Relaxed point defects in PbCaTe2 (R-3m)

Each is one defect in a periodic cell, named by the atoms that it adds and removes. Nearby atoms may have rearranged, and its site needn't be the most stable one. Unless it was free, the lattice is the bulk crystal's, which may come from another functional.

One Te vacancy (Ca16Pb16Te31), relaxed in r2SCAN+rVV10:
63
Lattice="9.0798 -5.2422 -7.4736 0 10.4844 -7.4736 18.1596 10.4844 -7.4736" pbc="T T T"
Ca 24.828 14.334 -18.78
Ca 18.16 10.484 -18.659
Ca 22.704 10.505 -18.682
Ca 20.45 14.409 -18.682
Te 20.433 11.797 -16.864
Pb 9.08 5.242 -14.939
Pb 18.16 5.243 -14.941
Pb 15.88 9.168 -14.939
Pb 20.439 9.168 -14.939
Pb 13.62 13.105 -14.941
Pb 18.16 13.117 -14.939
Te 18.16 2.603 -13.021
Te 9.08 2.657 -12.963
Te 6.841 6.535 -12.963
Te 11.319 6.535 -12.963
Te 15.882 6.55 -13.008
Te 20.437 6.55 -13.008
Te 13.613 10.479 -13.008
Te 18.16 10.484 -13.009
Te 11.334 14.425 -13.021
Te 15.891 14.424 -13.008
Ca 11.491 3.85 -11.307
Ca 9.08 8.027 -11.307
Ca 9.08 0.01 -11.191
Ca 13.615 0.021 -11.209
Ca 15.87 3.925 -11.209
Ca 4.549 7.858 -11.191
Ca 13.611 7.858 -11.191
Ca 18.16 7.858 -11.203
Ca 6.826 11.781 -11.209
Ca 11.334 11.781 -11.209
Ca 15.885 11.798 -11.203
Te 15.886 1.312 -9.39
Te 6.824 1.351 -9.385
Te 11.335 1.351 -9.385
Te 4.582 5.235 -9.385
Te 13.577 5.235 -9.385
Te 18.16 5.228 -9.411
Te 6.838 9.141 -9.385
Te 11.322 9.141 -9.385
Te 15.889 9.173 -9.392
Te 20.43 9.173 -9.392
Te 9.08 13.102 -9.39
Te 13.607 13.113 -9.411
Te 18.16 13.106 -9.392
Pb 9.08 3.016 -7.602
Pb 7.152 6.355 -7.602
Pb 11.007 6.355 -7.602
Pb 6.828 -1.275 -7.467
Pb 11.331 -1.275 -7.467
Pb 4.54 2.621 -7.467
Pb 2.31 6.551 -7.467
Pb 15.85 6.551 -7.467
Pb 4.561 10.451 -7.467
Pb 13.598 10.451 -7.467
Te 9.08 0.061 -5.609
Te 4.592 7.833 -5.609
Te 13.567 7.833 -5.609
Te 4.546 -0.005 -5.535
Te 2.269 3.94 -5.535
Te 6.826 3.941 -5.547
Ca 2.274 1.313 -3.729
Te 4.553 2.628 -1.938
